Relaxed structures from a DFT study of the reaction Mg-O + HF → Mg-F + H-O of one molecule with one Mg-O bond in amorphous MgSiO3

They can include metastable forms, forms that only their symmetry keeps from distorting, and reference structures, such as a clean host or a free molecule. Many lattices were held, and may come from another functional. Learned potentials proposed many of the starting structures, and made any amorphous part.

A cell of the film after the reaction (1 F, 1 H, 22 Mg, 66 O and 22 Si atoms), relaxed in r2SCAN+rVV10:
112
Lattice="11.1061 0.2487 0.2754 0.2443 10.8023 -0.1162 0.2695 -0.1148 10.902" pbc="T T T"
O 7.774 10.394 0.112
Si 4.968 7.343 0.21
O 5.701 8.758 0.353
O 4.801 2.99 0.51
O 5.859 6.075 0.593
O 10.099 6.791 0.559
Mg 8.69 8.469 0.619
Si 3.773 1.748 0.747
O 4.567 0.387 0.833
O 9.274 1.543 0.803
O 9.156 4.308 0.859
O 1.4 6.722 1.018
Mg 3.755 9.604 1.205
Mg 7.769 2.871 1.331
O 3.749 7.549 1.284
Si 9.439 5.675 1.589
Mg 6.448 10.521 1.583
O 3.358 4.993 1.804
O 8.055 6.517 1.797
Si 2.719 6.407 1.926
Si 6.584 5.844 2.031
O 3.104 2.18 2.197
Mg 10.23 1.382 2.446
O 6.564 4.295 2.367
O 2.551 10.489 2.435
O 6.832 1.431 2.466
Mg 4.58 3.746 2.495
O 7.581 9.021 2.493
F 10.015 10.407 2.916
O 10.153 5.566 3.023
O 5.095 9.467 3.025
Si 2.17 1.172 3.181
O 5.964 6.836 3.203
O 0.615 1.632 3.33
Si 6.315 8.475 3.39
O 2.429 6.804 3.459
O 8.97 2.267 3.746
Si 7.468 1.689 3.908
Mg 8.756 9.387 4.121
O 10.062 7.938 4.237
Mg 3.531 9.926 4.243
H 10.587 10.534 4.338
O 4.502 4.255 4.431
Si 9.813 6.349 4.435
Mg 0.992 7.69 4.391
O 2.956 1.114 4.606
O 6.489 2.596 4.816
O 7.57 0.318 4.852
Mg 3.054 5.493 4.906
O 6.919 8.443 4.904
O 1.666 9.5 4.917
O 8.493 5.779 5.134
Mg 10.357 2.047 5.208
O 11.174 6.053 5.327
O 10.395 10.702 5.303
Si 5.467 3.612 5.528
O 1.875 3.938 5.498
Mg 6.682 6.487 5.482
O 4.303 8.924 5.733
Si 0.445 4.5 5.941
Si 0.701 10.237 5.949
O 2.047 7.074 6.004
Mg 2.445 2.159 6.154
O 10.319 3.736 6.164
O 0.646 1.033 6.437
O 6.406 4.632 6.369
O 4.463 6.429 6.37
Si 3.475 7.736 6.437
Si 7.54 0.614 6.518
O 4.506 2.78 6.618
Mg 8.402 4.193 6.59
Mg 6.173 9.123 6.675
O 5.869 0.607 6.754
O 8.424 1.923 6.827
O 8.043 9.98 7.087
O 6.957 7.201 7.391
O 0.64 5.066 7.505
Mg 0.627 7.217 7.468
O 9.738 7.508 7.526
O 11.455 9.577 7.518
Si 4.875 1.527 7.632
O 3.356 0.935 7.873
O 3.058 8.288 7.915
Mg 5.538 5.803 7.957
Mg 9.571 9.399 8.126
Si 8.379 6.952 8.218
Mg 10.551 1.547 8.393
O 1.926 2.903 8.376
O 8.457 5.329 8.407
O 5.369 9.451 8.516
Si 0.74 3.982 8.749
O 5.54 1.84 9.043
Si 2.286 1.423 9.06
O 10.511 3.356 9.106
Si 4.075 8.682 9.104
O 9.306 0.346 9.197
O 1.005 0.502 9.171
O 5.338 4.434 9.201
O 0.94 7.431 9.41
O 8.273 7.967 9.541
O 4.669 7.157 9.573
Mg 1.189 9.409 9.706
Mg 6.896 9.429 9.7
Mg 8.904 4.112 9.857
Si 5.865 3.184 9.973
O 1.055 4.851 10.062
O 3.166 9.345 10.25
O 7.408 3.072 10.385
O 2.92 1.676 10.499
Si 0.812 6.378 10.594
Si 9.273 0.12 10.801
O 10.53 9.662 10.98

A cell of the film with the gas or its products, at a minimum along the reaction's path (1 F, 1 H, 22 Mg, 66 O and 22 Si atoms), relaxed in r2SCAN+rVV10:
112
Lattice="11.1061 0.2487 0.2754 0.2443 10.8023 -0.1162 0.2695 -0.1148 10.902" pbc="T T T"
O 7.798 10.395 0.168
Si 4.997 7.365 0.31
O 10.287 9.764 0.333
O 4.885 2.963 0.533
O 5.749 8.767 0.483
O 10.154 6.656 0.559
O 5.889 6.091 0.663
Mg 8.701 8.442 0.729
O 4.609 0.389 0.832
Si 3.812 1.745 0.756
O 9.24 1.565 0.862
O 1.446 6.723 0.979
O 9.348 4.152 1.083
Mg 3.797 9.622 1.256
Mg 7.633 2.839 1.362
O 3.773 7.572 1.381
Mg 6.475 10.52 1.646
O 3.408 4.998 1.704
Si 9.521 5.634 1.678
O 8.121 6.453 1.798
Si 2.732 6.385 1.929
Si 6.621 5.865 2.095
O 3.15 2.241 2.175
Mg 10.264 2.522 2.186
O 6.566 4.311 2.409
O 2.57 10.584 2.386
O 6.745 1.472 2.515
Mg 4.564 3.779 2.551
O 7.706 9.087 2.616
Si 2.137 1.266 3.115
O 0.614 1.847 3.14
O 10.202 5.558 3.126
O 5.165 9.514 3.087
O 6.071 6.899 3.248
O 2.372 6.694 3.461
Si 6.409 8.543 3.472
O 8.927 2.393 3.674
Si 7.449 1.777 3.92
O 10.051 7.955 4.246
Mg 3.51 10.044 4.239
Mg 1.005 7.708 4.385
O 4.479 4.304 4.477
Si 9.794 6.382 4.518
Mg 8.855 9.482 4.498
O 2.874 1.211 4.56
O 1.64 9.528 4.785
O 7.555 0.433 4.876
O 6.514 2.708 4.851
Mg 3.051 5.549 5.025
O 6.939 8.505 5.009
Mg 10.373 1.956 5.069
O 8.456 5.806 5.176
O 10.293 10.743 5.188
O 11.134 6.109 5.442
O 1.841 3.959 5.48
Si 5.439 3.657 5.578
Mg 6.657 6.547 5.573
O 4.251 9.18 5.811
Si 0.568 10.233 5.757
Si 0.399 4.473 5.936
O 2.101 7.147 6.003
O 10.287 3.697 6.078
Mg 2.379 2.175 6.152
O 4.604 6.681 6.161
O 0.625 1.007 6.368
Si 3.508 7.882 6.405
Si 7.553 0.677 6.547
O 6.329 4.667 6.48
O 4.482 2.746 6.61
Mg 8.373 4.158 6.648
Mg 6.154 9.201 6.734
O 5.886 0.591 6.793
O 8.325 2.013 6.956
O 8.101 10.016 7.044
O 11.426 9.531 7.338
Mg 0.636 7.228 7.445
O 0.593 5.007 7.509
O 6.95 7.19 7.513
Si 4.882 1.521 7.629
O 9.707 7.496 7.624
O 3.421 0.859 7.93
Mg 5.328 5.914 7.91
O 3.145 8.255 7.954
F 3.49 5.145 8.098
Mg 9.619 9.41 8.059
O 1.952 2.803 8.325
Si 8.368 6.911 8.335
Mg 10.636 1.451 8.39
O 8.502 5.282 8.489
O 5.418 9.472 8.611
Si 0.818 3.931 8.724
O 5.585 1.946 9.005
H 4.33 4.558 9.021
Si 2.329 1.353 9.071
O 1.067 0.413 9.215
O 10.606 3.271 9.169
Si 4.11 8.69 9.16
O 9.437 0.241 9.3
O 5.331 4.507 9.353
O 0.917 7.44 9.421
O 4.721 7.189 9.672
O 8.264 7.869 9.698
Mg 6.938 9.352 9.796
Mg 9.057 4.094 9.926
Mg 1.205 9.383 9.932
Si 5.924 3.176 10.024
O 1.137 4.804 10.04
O 3.197 9.334 10.315
O 7.461 3.197 10.409
O 2.973 1.716 10.491
Si 0.861 6.33 10.562
Si 9.568 10.892 10.803

A cell of the film after the reaction (1 F, 1 H, 22 Mg, 66 O and 22 Si atoms), relaxed in r2SCAN+rVV10:
112
Lattice="11.1061 0.2487 0.2754 0.2443 10.8023 -0.1162 0.2695 -0.1148 10.902" pbc="T T T"
O 7.796 10.367 0.145
O 10.287 9.733 0.329
Si 4.9 7.44 0.37
O 4.875 3.017 0.47
O 5.668 8.829 0.489
O 5.863 6.179 0.645
O 10.182 6.611 0.561
Si 3.807 1.807 0.743
O 4.615 0.46 0.837
Mg 8.725 8.413 0.753
O 9.256 1.527 0.856
O 1.446 6.682 1.025
O 9.359 4.126 1.099
Mg 3.788 9.702 1.251
Mg 7.664 2.813 1.396
O 3.719 7.646 1.473
O 3.509 5.073 1.635
Mg 6.472 10.533 1.627
Si 9.528 5.614 1.686
O 8.123 6.439 1.769
Si 2.734 6.381 1.993
Si 6.615 5.888 2.078
O 3.152 2.318 2.163
Mg 10.275 2.499 2.164
O 2.556 10.656 2.349
O 6.546 4.329 2.35
O 6.737 1.47 2.52
Mg 4.546 3.83 2.584
O 7.699 9.09 2.606
Si 2.136 1.329 3.094
O 0.612 1.896 3.129
O 10.179 5.555 3.147
O 5.165 9.547 3.095
O 6.056 6.928 3.206
O 2.368 6.588 3.531
Si 6.399 8.56 3.47
O 8.924 2.384 3.643
Si 7.448 1.776 3.92
Mg 3.491 10.089 4.204
O 10.041 7.955 4.262
Mg 1.024 7.663 4.409
O 2.87 1.245 4.533
O 4.485 4.353 4.495
Si 9.778 6.385 4.537
Mg 8.847 9.485 4.502
O 1.625 9.519 4.715
O 6.541 2.749 4.832
O 7.541 0.439 4.88
Mg 10.376 1.973 5.048
O 6.933 8.507 5.005
O 10.288 10.762 5.148
O 8.441 5.807 5.194
Mg 3.083 5.491 5.327
O 1.771 3.913 5.432
O 11.108 6.12 5.481
Si 5.431 3.652 5.57
Mg 6.684 6.571 5.648
Si 0.567 10.226 5.7
O 4.194 9.33 5.833
Si 0.363 4.455 5.933
O 2.136 7.189 6.033
Mg 2.366 2.179 6.133
O 10.24 3.692 6.086
O 4.72 6.902 6.199
O 0.63 0.992 6.34
Si 3.515 7.992 6.409
O 4.465 2.654 6.5
O 6.304 4.643 6.512
Si 7.565 0.653 6.553
Mg 8.349 4.138 6.683
Mg 6.128 9.176 6.732
O 5.911 0.548 6.837
O 8.319 1.991 6.979
O 8.129 9.976 7.001
F 3.526 5.023 7.326
O 11.426 9.509 7.27
O 0.603 4.982 7.506
Mg 0.655 7.221 7.468
Si 4.869 1.506 7.582
O 6.985 7.142 7.58
O 9.728 7.476 7.744
Mg 5.204 5.81 7.86
O 3.446 0.823 7.962
O 3.123 8.314 7.968
Mg 9.645 9.403 8.014
O 1.983 2.787 8.302
Mg 10.657 1.419 8.374
Si 8.382 6.853 8.418
O 8.549 5.221 8.531
O 5.435 9.425 8.627
Si 0.847 3.908 8.718
O 5.557 2.093 8.898
Si 2.339 1.341 9.072
O 1.078 0.395 9.2
O 10.653 3.228 9.186
Si 4.095 8.705 9.178
O 9.457 0.205 9.286
O 5.632 4.65 9.446
O 0.97 7.423 9.451
O 4.617 7.179 9.734
O 8.228 7.751 9.812
Mg 6.953 9.262 9.803
Mg 9.095 4.011 9.946
Si 5.999 3.158 10.008
O 1.2 4.793 10.021
Mg 1.213 9.377 9.953
H 5.821 5.251 10.212
O 3.2 9.377 10.331
O 7.524 3.048 10.424
O 2.943 1.729 10.503
Si 0.895 6.303 10.583
Si 9.569 10.86 10.79

A cell of the film with the gas or its products, at a minimum along the reaction's path (1 F, 1 H, 22 Mg, 66 O and 22 Si atoms), relaxed in r2SCAN+rVV10:
112
Lattice="10.9945 -0.0301 -0.0708 -0.03 10.5955 -0.1813 -0.0711 -0.1812 11.2351" pbc="T T T"
Mg 2.522 1.509 0.008
H 4.12 5.135 0.03
F 4.112 6.167 0.023
O 2.571 8.348 0.062
O 4.311 3.801 0.183
Si 1.128 4.463 0.194
O 3.972 0.067 0.331
Mg 6.764 1.345 0.509
Si 9.477 3.283 0.574
O 8.456 4.478 0.933
Si 3.386 9.397 0.983
O 10.971 3.716 1.079
O 10.417 9.576 1.105
O 6.448 5.818 1.151
O 8.973 1.881 1.288
O 1.919 5.393 1.28
O 6.921 10.246 1.311
O 8.791 7.078 1.387
Si 4.395 3.239 1.73
O 4.705 8.625 1.671
Si 7.948 5.832 1.815
O 3.013 2.34 1.879
Mg 4.741 6.499 1.904
O 5.694 2.286 2.012
Mg 8.652 8.897 2.017
O 2.484 10.018 2.181
Si 5.977 9.504 2.358
O 4.416 4.555 2.619
Mg 0.61 10.169 2.652
Si 1.741 5.981 2.796
Si 9.457 1.461 2.886
O 0.531 7.084 2.894
O 0.077 1.484 2.976
Mg 3.639 0.849 3.112
Mg 1.439 2.873 3.197
O 3.1 6.829 3.236
O 6.885 8.483 3.164
O 8.88 0.024 3.359
O 7.833 5.379 3.415
O 5.375 0.015 3.623
O 8.637 2.568 3.729
Mg 5.993 4.638 3.703
Mg 6.835 1.552 3.82
O 1.471 4.733 3.762
O 9.179 7.919 4.004
Si 10.752 7.625 4.143
O 5.397 6.408 4.299
O 2.566 1.813 4.426
O 0.38 9.229 4.418
Mg 7.322 7.079 4.504
Si 3.917 6.947 4.742
O 6.054 3.056 4.829
Mg 8.425 9.635 4.929
Mg 9.015 3.949 5.046
O 3.998 8.447 5.314
Mg 5.394 9.923 5.393
O 0.047 6.689 5.473
O 7.349 0.644 5.669
O -0.024 3.535 5.667
Mg 1.267 5.136 5.722
O 3.131 5.999 5.801
O 10.695 0.831 5.922
Si 3.067 1.758 5.938
O 6.927 8.562 5.874
Si 0.111 9.862 5.997
O 3.945 0.479 6.226
O 3.893 3.144 6.343
Si 5.517 3.196 6.333
O 8.079 5.968 6.305
O 9.748 9.084 6.381
Si 0.21 2.27 6.646
O 8.474 2.994 6.724
O 5.771 4.727 6.813
Mg 9.705 7.134 6.799
Si 7.642 1.62 6.946
O 1.377 9.644 6.864
O 1.83 1.999 6.982
Mg 3.239 9.371 6.978
O 6.13 2.129 7.379
Si 6.468 8.457 7.432
Mg 3.766 5.231 7.463
Si 6.984 5.626 7.473
O 5.265 9.492 7.643
O 1.783 4.713 7.837
O 6.044 6.929 7.819
O 10.399 5.772 8.004
O 10.777 2.55 8.098
O 8.334 0.808 8.198
Mg 9.335 3.983 8.42
O 7.745 8.791 8.411
Mg 2.369 3.002 8.71
O 7.616 4.999 8.814
Si 0.856 5.706 8.765
O 4.242 4.087 8.943
O 1.881 6.974 8.884
O 2.982 9.326 8.996
Si 7.891 10.243 9.125
Mg 4.622 10.376 9.435
Mg 10.28 1.404 9.53
O 3.838 1.661 9.619
Si 1.957 8.359 9.747
O 0.371 8.723 9.942
Si 4.768 2.966 9.958
O 9.276 10.281 10.015
O 6.602 0.05 10.092
O 9.317 2.943 10.221
O 0.468 5.254 10.284
O 6.313 2.774 10.373
O 1.771 3.106 10.605
Mg 7.011 4.608 10.676
Si 10.67 9.805 10.832
O 0.597 0.599 10.897

A cell of the film with the gas or its products, at a minimum along the reaction's path (1 F, 1 H, 22 Mg, 66 O and 22 Si atoms), relaxed in r2SCAN+rVV10:
112
Lattice="10.9945 -0.0301 -0.0708 -0.03 10.5955 -0.1813 -0.0711 -0.1812 11.2351" pbc="T T T"
O 2.55 8.463 0.011
O 3.92 0.213 0.238
O 4.143 3.277 0.214
Mg 2.474 1.644 0.284
Si 1.092 4.57 0.271
Mg 6.767 1.372 0.517
Si 9.404 3.459 0.561
O 8.322 4.635 0.737
O 6.282 5.965 0.761
Si 3.371 9.529 0.909
O 10.847 3.978 1.134
O 10.422 9.579 1.122
O 8.581 7.266 1.162
O 8.945 2.057 1.32
O 2.006 5.423 1.331
O 6.902 10.265 1.309
Mg 4.46 6.326 1.4
Si 7.728 6.007 1.543
O 4.654 8.719 1.591
Si 4.437 3.135 1.796
Mg 8.589 9.004 1.953
O 5.803 2.295 2.093
O 2.45 10.114 2.12
O 3.045 2.315 2.172
Si 5.92 9.534 2.338
O 4.499 4.584 2.461
Mg 0.579 10.234 2.632
Si 9.457 1.601 2.893
Si 1.779 5.992 2.851
O 0.57 7.095 2.854
O 0.08 1.562 2.971
O 7.608 5.559 3.116
O 6.812 8.551 3.206
O 8.83 0.162 3.323
Mg 3.555 0.77 3.347
O 3.166 6.776 3.287
Mg 1.464 2.876 3.395
O 5.344 0.035 3.632
Mg 5.975 4.652 3.675
Mg 6.87 1.554 3.803
O 8.695 2.701 3.799
O 1.478 4.754 3.818
O 9.168 7.958 3.864
Si 10.729 7.641 4.06
Mg 7.29 7.076 4.404
O 0.359 9.245 4.364
O 2.499 1.775 4.619
O 5.434 6.283 4.577
O 6.028 3.036 4.814
Si 3.954 6.882 4.809
Mg 8.436 9.622 4.87
Mg 9.135 3.952 5.208
O 4.017 8.414 5.301
O -0.005 6.675 5.379
Mg 5.441 9.845 5.359
O 7.423 0.632 5.672
O 0.094 3.498 5.759
Mg 1.259 5.186 5.757
O 3.107 5.983 5.894
O 7.001 8.536 5.869
O 10.703 0.794 5.969
Si 0.125 9.814 5.969
Si 3.111 1.709 6.086
O 4.026 0.436 6.24
O 8.171 5.824 6.188
Si 5.569 3.131 6.336
O 9.764 9.022 6.332
O 3.941 3.103 6.479
Si 0.263 2.198 6.707
O 8.61 2.92 6.794
Mg 9.757 7.084 6.779
O 1.413 9.553 6.784
O 5.821 4.641 6.868
Si 7.729 1.57 6.967
Mg 3.276 9.299 6.954
O 1.856 1.871 7.098
O 6.22 2.09 7.379
Si 7.07 5.571 7.387
Si 6.528 8.428 7.422
Mg 3.84 5.08 7.484
O 5.297 9.426 7.635
O 6.163 6.879 7.751
O 10.58 5.689 7.907
O 1.967 4.629 8.081
O 8.397 0.768 8.239
O 10.896 2.5 8.191
O 7.777 8.775 8.434
Mg 9.44 3.976 8.453
O 7.758 5 8.719
Si 0.978 5.719 8.81
O 1.888 7.062 8.814
Mg 2.022 2.791 8.852
O 2.966 9.416 8.941
Si 7.883 10.219 9.164
O 3.859 1.853 9.252
O 4.646 4.457 9.303
Mg 4.622 -0.107 9.514
Mg 10.209 1.393 9.605
Si 1.949 8.441 9.689
O 0.352 8.777 9.896
Si 4.791 2.949 10.002
O 6.574 0.059 10.077
H 4.223 5.211 10.051
O 9.238 10.285 10.101
O 9.367 2.998 10.222
O 0.522 5.385 10.335
O 6.336 2.744 10.394
Mg 6.881 4.665 10.449
O 1.638 3.12 10.742
F 3.791 6.027 10.807
O 0.588 0.621 10.943
Si 10.672 9.813 10.853

A cell of the film with the gas or its products, at a minimum along the reaction's path (1 F, 1 H, 22 Mg, 66 O and 22 Si atoms), relaxed in r2SCAN+rVV10:
112
Lattice="10.9945 -0.0301 -0.0708 -0.03 10.5955 -0.1813 -0.0711 -0.1812 11.2351" pbc="T T T"
O 2.576 8.37 -0.034
Mg 2.588 1.589 0.072
O 3.918 0.122 0.203
O 4.047 3.115 0.194
Si 1.091 4.439 0.165
Mg 6.864 1.423 0.497
Si 9.462 3.26 0.555
F 4.232 6.104 0.645
O 8.478 4.472 0.929
Si 3.328 9.471 0.88
O 10.347 9.517 0.947
O 10.953 3.68 1.068
O 8.93 1.861 1.252
O 1.894 5.307 1.271
O 6.97 10.331 1.343
O 8.818 7.042 1.364
H 4.171 5.129 1.514
O 6.519 5.692 1.506
O 4.684 8.812 1.576
Si 4.359 2.956 1.766
Si 8.101 5.772 1.921
Mg 8.634 8.874 1.953
O 5.838 2.362 2.08
Mg 5.107 6.949 2.118
O 2.399 9.957 2.12
O 3.039 2.102 2.179
Si 5.958 9.599 2.321
O 4.308 4.462 2.381
Mg 0.497 10.124 2.53
Si 1.779 5.948 2.775
Si 9.422 1.413 2.85
O 0.039 1.465 2.901
O 0.525 7.016 2.866
O 6.714 8.343 2.985
O 8.963 -0.067 3.324
Mg 1.381 2.825 3.308
O 3.118 6.813 3.255
Mg 6.054 4.614 3.364
Mg 3.414 0.57 3.477
O 8.055 5.313 3.52
O 5.354 0.039 3.629
O 8.593 2.503 3.699
Mg 6.729 1.651 3.812
O 1.54 4.71 3.77
O 9.148 7.921 3.955
Si 10.726 7.582 4.099
O 5.407 6.321 4.21
O 0.377 9.183 4.346
Mg 7.335 7.066 4.531
O 2.318 1.724 4.594
O 5.918 3.213 4.75
Si 3.948 6.902 4.741
Mg 9.033 3.956 4.939
Mg 8.508 9.703 4.959
O 4.116 8.422 5.259
O -0.001 6.634 5.43
Mg 5.48 9.977 5.405
O 7.296 0.702 5.562
O 0.01 3.469 5.601
Mg 1.291 5.111 5.716
O 6.992 8.603 5.839
O 10.707 0.779 5.881
O 3.16 6.027 5.857
Si 0.162 9.819 5.935
Si 2.991 1.734 6.032
O 3.934 0.463 6.1
Si 5.411 3.326 6.269
O 3.791 3.146 6.373
O 8.013 6.046 6.354
O 9.809 9.045 6.355
Si 0.184 2.225 6.628
O 8.395 3.079 6.612
O 1.462 9.592 6.745
Si 7.563 1.703 6.837
Mg 9.697 7.115 6.793
O 5.66 4.816 6.877
Mg 3.315 9.341 6.9
O 1.779 1.921 7.118
O 6.06 2.221 7.256
Si 6.539 8.53 7.414
Si 6.92 5.685 7.509
O 5.35 9.598 7.558
Mg 3.702 5.446 7.659
O 1.749 4.693 7.816
O 6.029 7.034 7.846
O 8.222 0.852 8.039
O 10.63 2.54 8.021
O 10.367 5.758 8.007
Mg 9.224 3.946 8.38
O 7.8 8.869 8.404
Mg 2.478 3.042 8.654
Si 0.829 5.689 8.747
O 1.92 6.926 8.823
O 7.545 5.045 8.852
O 3.081 9.247 8.883
O 4.175 4.216 9.123
Si 7.966 10.369 9.053
O 3.932 1.683 9.289
Mg 4.693 -0.164 9.528
Si 1.998 8.352 9.644
Mg 10.727 1.667 9.703
O 0.408 8.744 9.785
O 9.44 -0.149 10.036
Si 4.736 2.951 9.957
O 6.689 0.135 10.086
O 9.342 2.943 10.207
O 0.484 5.288 10.287
O 6.275 2.909 10.443
O 1.557 3.01 10.482
Si 10.701 9.802 10.71
Mg 6.935 4.717 10.759
O 0.746 0.521 10.977

A cell of the film after the reaction (1 F, 1 H, 22 Mg, 66 O and 22 Si atoms), relaxed in r2SCAN+rVV10:
112
Lattice="10.9945 -0.0301 -0.0708 -0.03 10.5955 -0.1813 -0.0711 -0.1812 11.2351" pbc="T T T"
O 2.933 8.058 -0.038
Mg 2.581 1.429 0.071
O 3.955 10.544 0.067
Si 1.07 4.489 0.231
O 4.166 3.787 0.409
Mg 6.851 1.475 0.498
Si 9.32 3.492 0.537
O 8.174 4.609 0.824
Mg 4.641 6.673 0.878
Si 3.426 9.316 0.931
O 10.315 9.444 0.946
O 10.764 4.032 1.09
O 8.906 2.021 1.209
O 8.145 7.179 1.237
O 2.026 5.357 1.263
O 6.901 10.347 1.363
O 6.009 5.633 1.743
O 4.764 8.625 1.664
Si 4.343 3.007 1.825
O 3.113 1.972 1.902
Si 7.628 5.837 1.861
Mg 8.561 8.929 1.926
O 5.845 2.435 2.039
O 2.346 9.8 2.036
Si 5.933 9.612 2.398
Mg 0.42 10.146 2.523
O 0.047 1.54 2.815
Si 9.422 1.503 2.781
Si 1.808 5.959 2.785
O 0.53 6.969 2.818
O 4.116 4.023 3.105
O 9.052 -0.006 3.234
Mg 3.324 0.58 3.262
O 3.157 6.762 3.261
O 7.844 5.405 3.44
O 6.843 8.744 3.383
H 3.209 4.18 3.477
Mg 5.825 4.828 3.546
O 5.21 0.124 3.563
O 8.612 2.559 3.674
Mg 6.711 1.707 3.755
Mg 1.014 2.832 3.841
O 1.643 4.676 3.762
O 9.179 7.896 3.811
Si 10.736 7.57 4.045
O 0.413 9.158 4.317
Mg 7.275 7.131 4.527
O 2.386 1.64 4.555
O 5.425 6.38 4.578
Si 3.934 6.967 4.782
Mg 8.42 9.647 4.793
O 6.284 3.372 4.859
Mg 8.369 4.061 4.92
O 4.024 8.505 5.248
Mg 5.484 9.913 5.315
O -0.006 6.61 5.367
O 7.306 0.697 5.49
O 0.294 3.353 5.634
Mg 1.298 5.142 5.763
O 10.828 0.738 5.927
O 3.094 6.093 5.884
O 7.027 8.611 5.929
Si 0.168 9.746 5.929
Si 3.101 1.689 5.991
O 3.914 3.116 6.135
O 4.029 0.443 6.218
O 8.01 5.917 6.201
O 9.765 9.002 6.242
Si 5.512 3.313 6.288
O 8.522 2.982 6.612
Si 0.336 2.148 6.709
Mg 9.686 7.074 6.714
Si 7.629 1.634 6.806
O 1.421 9.429 6.792
Mg 3.31 9.357 6.947
O 5.637 4.774 6.978
O 1.949 1.866 7.152
O 6.134 2.18 7.253
Si 6.947 5.669 7.429
Si 6.557 8.528 7.478
Mg 3.698 5.441 7.658
O 5.351 9.556 7.676
O 1.745 4.651 7.807
O 6.094 7.002 7.809
O 8.279 0.763 8.001
O 10.435 5.802 7.983
O 10.796 2.489 8.108
Mg 9.316 3.913 8.305
O 7.821 8.82 8.482
O 7.692 5.02 8.689
Si 0.89 5.694 8.729
Mg 2.358 3.003 8.782
O 2.058 6.878 8.795
O 3.088 9.284 8.958
O 4.024 4.138 9.082
Si 8.012 10.334 9.063
Mg 4.75 -0.148 9.603
Si 2.142 8.248 9.695
O 3.808 1.716 9.751
Mg 10.665 1.667 9.845
O 9.484 10.378 9.83
O 0.573 8.595 9.993
O 6.765 0.176 10.102
Si 4.631 3.095 10.148
O 9.332 3.066 10.196
O 0.597 5.328 10.282
O 6.209 2.939 10.399
Mg 6.863 4.806 10.436
F 5.456 6.129 10.478
O 1.502 2.981 10.667
Si 10.741 9.718 10.731
O 0.748 0.452 10.994

A cell of the film after the reaction (1 F, 1 H, 22 Mg, 66 O and 22 Si atoms), relaxed in r2SCAN+rVV10:
112
Lattice="10.9693 -0.3859 0.3161 -0.3975 10.651 0.1756 0.3223 0.1796 11.1944" pbc="T T T"
O 1.781 10.178 0.529
O 9.35 5.753 0.607
O 0.552 1.829 0.749
Mg 0.763 8.564 0.678
O 9.019 0.698 0.817
O 1.186 6.64 0.761
Mg 5.115 6.939 0.788
Si 1.308 3.239 1.069
O 3.809 8.487 1.157
O 7.951 3.588 1.259
O 6.695 8.584 1.369
Mg 4.572 1.869 1.593
O 2.605 2.461 1.682
O 6.39 1.354 1.836
Mg 8.512 9.592 1.923
O 10.168 8.654 1.994
Mg 1.883 0.437 2.175
H 3.118 3.044 2.343
O 0.653 4.085 2.272
Mg 10.562 5.382 2.263
F 4.239 3.654 2.781
O 4.931 6.595 2.786
O 3.704 0.609 2.906
Si 7.889 3.762 2.915
O 1.42 9.024 2.883
Mg 3.168 7.926 3.021
Si -0.131 8.64 3.15
Si 6.982 0.913 3.248
O 6.532 4.503 3.341
Mg 6.168 8.534 3.278
O 7.376 10.169 3.42
O 0.481 1.319 3.538
O 9.083 4.653 3.459
O 7.925 2.256 3.666
O 10.489 6.713 3.688
Si 5.909 5.903 3.911
Mg 0.688 3.195 4.037
O 4.458 9.054 4.031
Mg 3.499 4.809 4.094
O 2.392 6.394 4.141
Si 4.45 -0.065 4.154
O 7.08 6.993 4.189
O 5.838 0.802 4.406
O 9.927 9.224 4.399
Mg 8.862 6.362 4.665
Si 10.691 -0.013 4.903
O 2.428 3.406 4.965
O 4.999 5.491 5.188
Si 1.666 6.801 5.516
O 0.849 8.132 5.467
Mg 8.441 2.093 5.589
O 10.134 3.069 5.593
O 9.311 0.39 5.66
O 3.123 10.605 5.663
O 0.619 5.508 6.024
O 0.373 10.649 5.952
O 4.633 2.68 6.337
O 9.005 7.703 6.346
Si 2.249 0.176 6.425
Si 3.033 3.008 6.431
Si 10.238 4.268 6.617
O 8.893 5.218 6.579
Mg 8.33 9.46 6.811
O 2.619 6.794 6.851
O 2.248 1.692 6.981
O 7.159 2.239 6.979
Mg 0 8.8 7.012
Mg 4.464 5.657 7.081
O 2.947 4.241 7.449
Si 5.753 2.841 7.511
Si 8.859 6.617 7.531
O 1.766 9.735 7.802
Mg 1.519 5.378 7.88
O 6.719 9.437 7.893
O 4.891 7.361 8.051
O 10.412 3.729 8.162
O 5.646 4.31 8.201
O 7.459 6.859 8.286
Mg 3.049 8.138 8.335
O 10.214 6.641 8.417
O 9.626 9.461 8.354
Mg 7.196 0.697 8.518
Si 6.277 7.994 8.527
O 5.461 1.67 8.7
O 8.431 2.025 9.372
Si 9.436 3.252 9.416
O 1.781 6.448 9.458
O 3.009 1.808 9.683
Mg 1.786 10.717 9.65
O 3.404 9.342 9.829
O 8.618 4.564 9.903
Si 10.018 9.451 9.896
O 0.282 8.869 10.01
O 11.086 0.272 10.112
Si 4.527 1.825 10.074
Mg 5.487 4.794 10.179
O 6.245 8.138 10.177
Mg 10.812 6.569 10.294
O 7.193 0.016 10.363
O 10.525 2.865 10.557
O 8.773 9.004 10.822
O 5.249 3.008 10.944
Si 2.435 5.968 10.898
O 4.047 6.033 10.926
O 1.992 4.387 11.039
Si 7.152 9.207 11.023
O 4.829 0.607 11.189
Si 10.63 1.39 11.231
Mg 7.638 1.676 11.33
Si 8.318 5.115 11.434
O 6.837 5.729 11.378
Si 3.621 9.815 11.356
